Relaxed surfaces of ScInTe3 (Cmc21)

Miller indices refer to the conventional cell with roughly a = 4.3 Å, b = 22.8 Å, c = 7.1 Å. A slab's termination, or an adsorbate's site, needn't be the most stable one. Unless it was free, the lattice is the bulk crystal's, which may come from another functional.

A (010) slab (4 In, 4 Sc and 12 Te atoms), relaxed in r2SCAN+rVV10 with the first 12 atoms held:
20
Lattice="4.2676 0 0 0 7.0483 0 0 0 34.0993" pbc="T T F"
Te 2.134 5.034 11.305
Te 0 1.51 11.996
Sc 2.134 0.024 13.446
In 0 2.95 14.469
Te 0 5.693 14.858
Te 2.134 1.709 15.851
Te 2.134 5.233 18.248
Te 0 2.169 19.242
In 0 6.474 19.63
Sc 2.134 3.548 20.653
Te 0 5.034 22.103
Te 2.134 1.51 22.794
Te 0 5.288 7.492
Te 2.134 2.146 8.441
In 2.134 6.486 8.863
Sc 0 3.532 9.84
Sc 0 0.008 24.26
In 2.134 2.962 25.236
Te 2.134 5.671 25.659
Te 0 1.764 26.608
